Relaxed structures from a DFT study of an adlayer of Al(CH3) on Ni(111)

They can include metastable forms and reference structures, such as a clean host or a free molecule. Learned potentials proposed many of the starting structures, and made any amorphous part.

A slab (Al11C11H33Ni64, net moment 30.4 μB), relaxed in rev-vdW-DF2 with the first 32 atoms held:
119
Lattice="9.8909 0 0 -4.9455 8.5658 0 0 0 25" pbc="T T F"
Ni 0 0 6
Ni 2.473 0 6
Ni 4.946 0 6
Ni 7.418 0 6
Ni -1.236 2.141 6
Ni 1.236 2.141 6
Ni 3.709 2.141 6
Ni 6.182 2.141 6
Ni -2.473 4.283 6
Ni 0 4.283 6
Ni 2.473 4.283 6
Ni 4.946 4.283 6
Ni -3.709 6.424 6
Ni -1.236 6.424 6
Ni 1.236 6.424 6
Ni 3.709 6.424 6
Ni 0 1.428 8.019
Ni 2.473 1.428 8.019
Ni 4.946 1.428 8.019
Ni 7.418 1.428 8.019
Ni -1.236 3.569 8.019
Ni 1.236 3.569 8.019
Ni 3.709 3.569 8.019
Ni 6.182 3.569 8.019
Ni -2.473 5.71 8.019
Ni 0 5.71 8.019
Ni 2.473 5.71 8.019
Ni 4.946 5.71 8.019
Ni -3.709 7.852 8.019
Ni -1.236 7.852 8.019
Ni 1.236 7.852 8.019
Ni 3.709 7.852 8.019
Ni 1.251 0.726 10.027
Ni 8.647 0.734 9.997
Ni 1.229 4.978 10.048
Ni 3.729 4.991 9.988
Ni 6.209 4.994 10.014
Ni 2.472 7.115 9.989
Ni 4.945 7.131 9.981
Ni -2.455 7.153 10.009
Ni 3.735 0.719 10.09
Ni 6.165 0.714 10.053
Ni 2.477 2.832 10.056
Ni 4.945 2.846 10.065
Ni 7.418 2.842 10.075
Ni -0.008 2.853 10.116
Ni -1.218 4.98 10.056
Ni 0.012 7.147 10.055
Ni 2.52 8.495 11.939
Ni 4.894 8.545 11.937
Ni 2.548 4.31 11.975
Ni 4.973 4.351 12.031
Ni -1.246 6.41 12.019
Ni 1.302 6.393 12.047
Ni -3.714 6.494 11.976
Ni 2.482 0.021 12.068
Ni -2.446 4.264 12.101
Al 3.731 6.418 12.138
Ni 8.635 2.042 12.216
Ni 1.211 2.142 12.178
Ni 3.673 2.142 12.204
Ni 6.189 2.13 12.158
Ni 0.057 4.323 12.29
Ni 0.084 8.499 12.31
Al 0.89 0.569 13.918
Al 4.877 3.043 13.932
Al 6.236 5.197 13.913
Al 6.866 0.763 13.957
Al -1.313 3.5 14.028
Al 1.716 3.61 13.969
Al -0.02 6.456 14.006
Ni -2.519 7.167 13.994
Al 3.708 0.612 14.168
H 3.857 5.779 14.991
H 3.499 7.482 14.971
C 4.006 6.706 15.562
C 5.392 3.925 15.716
H -0.531 1.371 15.76
Al -3.987 7.28 15.792
C 6.912 0.581 15.939
C 0.425 0.869 15.936
C 2.088 3.749 15.915
C -1.481 3.535 16.014
H 6.025 4.777 16.039
C 0.308 6.251 15.95
C 3.859 0.954 16.15
H 2.523 4.728 16.132
H 1.166 1.629 16.198
H 5.871 3.079 16.219
H 4.421 4.123 16.181
H 1.358 6.388 16.228
H 1.487 8.201 16.197
H 2.778 2.976 16.259
H -1.862 4.512 16.335
H 0.013 5.258 16.279
H 7.91 0.552 16.378
H 7.742 2.763 16.4
H 6.345 1.362 16.455
H -0.52 3.385 16.515
H 1.19 3.671 16.535
H 3.469 6.603 16.516
H -0.318 6.955 16.511
H 4.434 0.116 16.551
H 2.854 0.866 16.573
H 4.311 1.864 16.556
H 0.241 0.336 16.898
H 4.628 5.642 18.345
H 4.313 7.394 18.525
Al -2.919 6.9 18.637
H -2.183 4.385 18.733
H -0.749 5.438 18.662
H 2.029 0.971 18.813
C 5.002 6.578 18.784
H 3.675 0.333 19.032
C -1.773 5.354 19.056
C 2.611 0.129 19.22
H 4.941 6.461 19.887
H -1.686 5.315 20.157
H 2.467 0.151 20.317

A slab (Al11C11H33Ni64, net moment 30.4 μB), relaxed in rev-vdW-DF2 with the first 32 atoms held:
119
Lattice="9.8909 0 0 -4.9455 8.5658 0 0 0 25" pbc="T T F"
Ni 0 0 6
Ni 2.473 0 6
Ni 4.946 0 6
Ni 7.418 0 6
Ni -1.236 2.141 6
Ni 1.236 2.141 6
Ni 3.709 2.141 6
Ni 6.182 2.141 6
Ni -2.473 4.283 6
Ni 0 4.283 6
Ni 2.473 4.283 6
Ni 4.946 4.283 6
Ni -3.709 6.424 6
Ni -1.236 6.424 6
Ni 1.236 6.424 6
Ni 3.709 6.424 6
Ni 0 1.428 8.019
Ni 2.473 1.428 8.019
Ni 4.946 1.428 8.019
Ni 7.418 1.428 8.019
Ni -1.236 3.569 8.019
Ni 1.236 3.569 8.019
Ni 3.709 3.569 8.019
Ni 6.182 3.569 8.019
Ni -2.473 5.71 8.019
Ni 0 5.71 8.019
Ni 2.473 5.71 8.019
Ni 4.946 5.71 8.019
Ni -3.709 7.852 8.019
Ni -1.236 7.852 8.019
Ni 1.236 7.852 8.019
Ni 3.709 7.852 8.019
Ni 1.252 0.725 10.027
Ni 8.648 0.735 9.998
Ni 1.229 4.977 10.047
Ni 3.729 4.991 9.988
Ni 6.209 4.994 10.015
Ni 2.473 7.115 9.987
Ni 4.945 7.131 9.982
Ni -2.454 7.153 10.009
Ni 3.735 0.719 10.091
Ni 6.165 0.714 10.052
Ni 2.477 2.832 10.056
Ni 4.945 2.846 10.065
Ni 7.418 2.842 10.076
Ni -0.008 2.853 10.117
Ni -1.219 4.98 10.057
Ni 0.012 7.147 10.053
Ni 2.52 8.494 11.938
Ni 4.893 8.546 11.938
Ni 2.547 4.31 11.974
Ni 4.972 4.35 12.032
Ni -1.244 6.409 12.017
Ni 1.303 6.392 12.041
Ni -3.713 6.494 11.976
Ni 2.484 0.02 12.069
Ni -2.446 4.265 12.104
Al 3.731 6.418 12.138
Ni 8.634 2.043 12.225
Ni 1.21 2.14 12.176
Ni 3.672 2.141 12.207
Ni 6.189 2.128 12.153
Ni 0.059 4.322 12.292
Ni 0.086 8.499 12.31
Al 0.896 0.565 13.918
Al 4.885 3.038 13.931
Al 6.228 5.2 13.914
Al 6.881 0.772 13.955
Al -1.311 3.51 14.035
Al 1.724 3.6 13.968
Al -0.011 6.457 14
Ni -2.512 7.162 13.994
Al 3.715 0.608 14.172
H 3.865 5.774 15.003
H 3.51 7.478 14.984
C 4.018 6.701 15.572
H -0.509 1.392 15.746
C 5.397 3.919 15.715
Al -3.974 7.279 15.795
C 6.928 0.585 15.937
C 0.432 0.867 15.938
C 2.096 3.738 15.914
C 0.332 6.25 15.939
C -1.474 3.546 16.023
H 6.032 4.769 16.039
H 2.531 4.717 16.133
C 3.872 0.945 16.155
H 1.183 1.611 16.218
H 5.878 3.072 16.215
H 4.428 4.115 16.182
H 1.385 6.386 16.206
H 1.512 8.201 16.193
H 2.786 2.964 16.256
H -1.853 4.526 16.343
H 0.038 5.257 16.271
H 7.926 0.566 16.375
H 7.748 2.776 16.411
H 6.355 1.361 16.453
H -0.513 3.395 16.522
H 1.198 3.658 16.534
H 3.486 6.599 16.529
H -0.287 6.954 16.506
H 4.453 0.11 16.554
H 2.869 0.852 16.581
H 4.32 1.858 16.561
H 0.213 0.331 16.889
H 4.731 5.542 18.315
Al -2.893 6.937 18.643
H 4.321 7.269 18.552
H -0.624 5.634 18.668
H 1.889 1.01 18.779
H -1.981 4.484 18.751
C 5.054 6.482 18.783
H 3.562 0.472 19.057
C -1.638 5.481 19.067
C 2.506 0.208 19.215
H 5.004 6.324 19.881
H -1.544 5.455 20.168
H 2.326 0.236 20.306

A slab (Ni64, net moment 39.7 μB), relaxed in rev-vdW-DF2 with the first 32 atoms held:
64
Lattice="9.8909 0 0 -4.9455 8.5658 0 0 0 25" pbc="T T F"
Ni 0 0 6
Ni 2.473 0 6
Ni 4.946 0 6
Ni 7.418 0 6
Ni -1.236 2.141 6
Ni 1.236 2.141 6
Ni 3.709 2.141 6
Ni 6.182 2.141 6
Ni -2.473 4.283 6
Ni 0 4.283 6
Ni 2.473 4.283 6
Ni 4.946 4.283 6
Ni -3.709 6.424 6
Ni -1.236 6.424 6
Ni 1.236 6.424 6
Ni 3.709 6.424 6
Ni 0 1.428 8.019
Ni 2.473 1.428 8.019
Ni 4.946 1.428 8.019
Ni 7.418 1.428 8.019
Ni -1.236 3.569 8.019
Ni 1.236 3.569 8.019
Ni 3.709 3.569 8.019
Ni 6.182 3.569 8.019
Ni -2.473 5.71 8.019
Ni 0 5.71 8.019
Ni 2.473 5.71 8.019
Ni 4.946 5.71 8.019
Ni -3.709 7.852 8.019
Ni -1.236 7.852 8.019
Ni 1.236 7.852 8.019
Ni 3.709 7.852 8.019
Ni 1.24 0.712 10.033
Ni 3.713 0.712 10.033
Ni 6.185 0.712 10.033
Ni 8.658 0.712 10.033
Ni 0.004 2.853 10.033
Ni 2.476 2.853 10.033
Ni 4.949 2.853 10.033
Ni 7.422 2.853 10.033
Ni -1.233 4.995 10.033
Ni 1.24 4.995 10.033
Ni 3.713 4.995 10.033
Ni 6.185 4.995 10.033
Ni -2.469 7.136 10.033
Ni 0.004 7.136 10.033
Ni 2.476 7.136 10.033
Ni 4.949 7.136 10.033
Ni -1.233 2.14 12.03
Ni 1.239 2.14 12.03
Ni 3.712 2.14 12.03
Ni 6.185 2.14 12.03
Ni -2.47 4.281 12.03
Ni 0.003 4.281 12.03
Ni 2.476 4.281 12.03
Ni 4.948 4.281 12.03
Ni -3.706 6.423 12.03
Ni -1.233 6.423 12.03
Ni 1.239 6.423 12.03
Ni 3.712 6.423 12.03
Ni -4.942 8.564 12.03
Ni -2.47 8.564 12.03
Ni 0.003 8.564 12.03
Ni 2.476 8.564 12.03
